Relaxed surfaces of Zr3O (P321)

Miller indices refer to the conventional cell with roughly a = 5.6 Å, c = 23.6 Å. A slab's termination, or an adsorbate's site, needn't be the most stable one. Unless it was free, the lattice is the bulk crystal's, which may come from another functional.

A (11-23) slab (36 O and 108 Zr atoms), relaxed in r2SCAN with the first 53 atoms held:
144
Lattice="9.7246 0 0 4.8623 25.2238 0 0 0 26.4737" pbc="T T F"
Zr 8.106 11.491 11.42
Zr 3.2 8.714 11.451
Zr 6.524 8.714 11.451
Zr 9.725 8.691 11.519
Zr 4.9 11.469 11.485
Zr 11.306 11.47 11.482
O 8.104 7.162 11.92
O 3.242 15.498 11.894
Zr 6.481 5.639 12.325
Zr 4.867 19.428 12.29
Zr 8.104 19.425 12.298
Zr 11.341 19.428 12.29
Zr 8.1 2.833 12.419
Zr 1.584 2.857 12.352
Zr 4.903 2.854 12.359
Zr 3.281 5.617 12.387
Zr 9.687 5.616 12.39
O 6.483 1.291 12.818
O 11.345 9.626 12.792
Zr 3.278 13.636 13.193
Zr 9.684 13.634 13.199
Zr 4.843 16.435 13.202
Zr 8.1 16.422 13.24
Zr 11.369 16.433 13.209
Zr 9.744 24.962 13.244
Zr 6.487 13.613 13.259
Zr 4.858 22.274 13.298
Zr 8.109 22.274 13.299
Zr 11.345 22.271 13.306
Zr 6.487 24.949 13.282
Zr 12.943 24.96 13.251
O 9.725 3.761 13.693
O 4.862 12.09 13.665
O 6.483 20.531 13.677
O 9.725 20.537 13.679
O 12.966 20.544 13.681
Zr 1.662 7.777 14.098
Zr 8.063 7.777 14.098
Zr 6.443 10.532 14.128
Zr 9.763 10.531 14.131
Zr 3.243 10.554 14.066
Zr 4.862 7.753 14.165
O 8.104 14.56 14.54
O 3.242 6.225 14.566
Zr 6.478 18.49 14.937
Zr 9.729 18.491 14.937
Zr 12.966 18.488 14.944
Zr 6.447 1.919 14.999
Zr 9.765 1.917 15.006
Zr 1.619 4.702 14.971
Zr 4.824 4.679 15.036
Zr 8.144 4.68 15.033
Zr 3.237 1.896 15.065
O 11.374 11.557 7.714
Zr 6.574 15.517 8.045
Zr 3.362 15.57 7.982
Zr 9.771 15.594 8.038
Zr 8.091 18.242 7.998
Zr 4.86 18.122 8.094
Zr 11.363 18.215 8.082
O 4.98 13.98 8.164
Zr 3.286 12.489 8.603
O 9.728 5.669 8.651
Zr 11.555 9.793 8.791
Zr 9.819 12.418 8.797
Zr 6.429 12.437 8.875
Zr 4.911 9.663 8.957
Zr 8.203 9.708 9.006
O 3.314 8.101 9.101
O 8.125 16.444 9.286
Zr 1.629 6.622 9.545
Zr 9.869 3.886 9.677
Zr 8.181 6.548 9.727
Zr 6.497 20.312 9.713
Zr 9.725 20.324 9.706
Zr 12.965 20.342 9.727
Zr 4.779 6.563 9.774
Zr 3.251 3.785 9.87
Zr 6.524 3.83 9.881
O 1.633 2.235 10.01
O 6.483 10.599 10.14
Zr 11.386 14.543 10.523
Zr 4.844 14.585 10.531
Zr 8.174 14.571 10.549
Zr 6.477 0.704 10.646
Zr 6.533 17.351 10.607
Zr 9.684 17.36 10.616
Zr 12.946 17.35 10.622
Zr 3.187 0.718 10.704
Zr 9.784 0.752 10.711
Zr 6.48 23.186 10.715
Zr 9.733 23.179 10.724
Zr 12.953 23.187 10.73
O 9.735 13.027 10.989
O 4.846 4.73 11.05
O 4.837 21.42 11.133
O 8.116 21.428 11.129
O 11.363 21.411 11.155
O 6.483 8.667 15.435
O 1.603 0.392 15.472
Zr 8.182 12.706 15.8
Zr 6.463 15.525 15.774
Zr 9.738 15.53 15.793
Zr 4.804 12.637 15.873
Zr 6.502 21.393 15.877
Zr 9.706 21.396 15.872
Zr 12.972 21.398 15.865
Zr 8.099 24.098 15.94
Zr 11.343 24.066 15.949
Zr 11.332 12.581 15.985
Zr 4.891 24.054 15.956
Zr 3.226 15.456 16.104
O 4.869 2.817 16.332
O 8.108 19.63 16.337
O 4.858 19.65 16.304
O 11.35 19.65 16.311
O 9.652 11.142 16.497
Zr 11.278 9.528 16.641
Zr 8.058 9.616 16.637
Zr 3.234 6.823 16.733
Zr 6.563 6.827 16.712
Zr 9.677 6.83 16.68
Zr 4.807 9.508 16.656
O 3.222 13.523 16.868
O 8.077 5.295 17.385
Zr 6.468 3.75 17.536
Zr 9.731 3.744 17.532
Zr 1.625 1.037 17.642
Zr 4.968 0.998 17.622
Zr 8.057 1.032 17.588
Zr 3.237 3.694 17.601
Zr 4.853 17.73 17.562
Zr 8.102 17.655 17.556
Zr 11.355 17.74 17.573
O 11.328 24.709 18.29
Zr 11.369 20.505 18.448
Zr 9.718 23.112 18.448
Zr 8.11 20.363 18.489
Zr 4.843 20.468 18.45
Zr 6.525 23.08 18.461
Zr 12.952 23.174 18.499
O 6.484 18.86 18.569
O 9.73 18.879 18.564
O 12.961 18.919 18.575

A (11-23) slab (36 O and 108 Zr atoms), relaxed in r2SCAN with the first 61 atoms held:
144
Lattice="9.7246 0 0 4.8623 25.2238 0 0 0 25.2113" pbc="T T F"
O 8.104 9.037 10.646
O 12.966 17.372 10.62
Zr 4.867 21.302 11.016
Zr 8.104 21.3 11.024
Zr 11.341 21.302 11.017
Zr 1.584 4.731 11.079
Zr 4.903 4.729 11.085
Zr 8.1 4.708 11.145
Zr 3.281 7.492 11.113
Zr 6.481 7.514 11.051
Zr 9.687 7.491 11.116
O 6.483 3.165 11.544
O 11.345 11.501 11.518
Zr 3.278 15.511 11.919
Zr 9.684 15.508 11.925
Zr 4.843 18.31 11.928
Zr 11.369 18.308 11.935
Zr 1.625 1.6 12.008
Zr 4.882 1.613 11.97
Zr 8.081 1.611 11.977
Zr 6.487 15.487 11.985
Zr 8.1 18.296 11.966
Zr 4.858 24.148 12.024
Zr 8.109 24.148 12.025
Zr 11.345 24.145 12.032
O 9.725 5.635 12.419
O 4.862 13.965 12.391
O 6.483 22.405 12.403
O 9.725 22.412 12.405
O 12.966 22.419 12.407
Zr 8.063 9.652 12.824
Zr 11.387 9.652 12.824
Zr 3.243 12.429 12.792
Zr 4.862 9.628 12.891
Zr 6.443 12.407 12.854
Zr 9.763 12.406 12.857
O 3.242 8.099 13.292
O 8.104 16.435 13.266
Zr 6.447 3.794 13.725
Zr 9.765 3.792 13.732
Zr 1.619 6.576 13.698
Zr 6.478 20.365 13.663
Zr 9.729 20.365 13.663
Zr 12.966 20.362 13.67
Zr 3.237 3.771 13.791
Zr 4.824 6.553 13.762
Zr 8.144 6.554 13.759
O 1.621 2.228 14.19
O 6.483 10.563 14.165
Zr 3.218 0.674 14.623
Zr 9.744 0.676 14.616
Zr 4.822 14.571 14.572
Zr 8.14 14.574 14.565
Zr 11.35 14.55 14.631
Zr 6.506 17.37 14.581
Zr 9.705 17.373 14.574
Zr 12.962 17.359 14.612
Zr 6.487 0.662 14.654
Zr 6.483 23.208 14.678
Zr 9.72 23.211 14.671
Zr 12.971 23.211 14.671
Zr 8.113 11.601 7.616
Zr 9.737 14.207 7.615
Zr 6.473 14.254 7.58
Zr 4.9 11.523 7.657
Zr 11.378 11.56 7.652
Zr 3.233 14.12 7.738
O 3.284 9.99 7.825
O 8.09 18.36 8.311
Zr 6.496 5.752 8.498
Zr 4.795 8.447 8.505
Zr 8.076 8.434 8.471
Zr 1.686 8.457 8.515
Zr 12.955 22.209 8.538
Zr 6.479 22.344 8.536
Zr 9.73 22.311 8.532
Zr 3.244 5.682 8.58
Zr 9.726 5.732 8.601
O 1.621 4.152 8.72
O 6.473 12.457 8.882
Zr 8.169 16.469 9.114
Zr 6.502 19.421 9.084
Zr 9.732 19.382 9.068
Zr 12.98 19.234 9.283
Zr 3.211 2.645 9.394
Zr 6.479 2.617 9.368
Zr 9.782 2.642 9.393
Zr 4.919 16.373 9.402
Zr 11.343 16.401 9.412
Zr 12.965 24.99 9.449
Zr 9.733 25.041 9.472
Zr 6.488 25.066 9.46
O 9.717 14.891 9.736
O 4.858 6.596 9.776
O 4.853 23.299 9.911
O 8.099 23.305 9.915
O 11.363 23.297 9.916
Zr 8.089 13.406 10.142
Zr 3.205 10.639 10.159
Zr 6.526 10.59 10.167
Zr 9.713 10.606 10.205
Zr 4.926 13.34 10.224
Zr 11.283 13.365 10.254
O 4.861 4.668 15.057
O 9.734 13.052 15.051
O 4.855 21.493 15.057
O 8.102 21.497 15.074
O 11.346 21.504 15.065
Zr 6.562 8.687 15.409
Zr 8.135 11.502 15.36
Zr 3.196 8.668 15.486
Zr 11.276 11.443 15.588
Zr 4.973 11.453 15.638
Zr 9.739 8.626 15.697
O 3.249 15.501 15.885
O 8.032 7.159 16.114
Zr 3.153 5.554 16.204
Zr 4.947 2.837 16.33
Zr 6.423 5.612 16.253
Zr 1.54 2.85 16.385
Zr 9.521 5.491 16.425
Zr 4.853 19.474 16.371
Zr 8.099 19.462 16.368
Zr 11.347 19.472 16.378
Zr 8.077 2.795 16.517
O 11.391 9.579 16.513
O 6.41 1.302 16.995
Zr 8.131 16.31 17.11
Zr 11.333 16.33 17.141
Zr 4.853 16.356 17.125
Zr 3.336 13.671 17.157
Zr 6.474 13.654 17.165
Zr 9.723 13.701 17.181
Zr 8.093 22.218 17.226
Zr 4.838 22.254 17.214
Zr 11.341 22.305 17.214
Zr 6.447 24.895 17.195
Zr 12.871 24.934 17.224
Zr 9.652 24.953 17.175
O 6.465 20.698 17.301
O 9.74 20.719 17.287
O 12.947 20.723 17.276
O 9.714 3.702 17.46
O 4.859 12.384 17.572
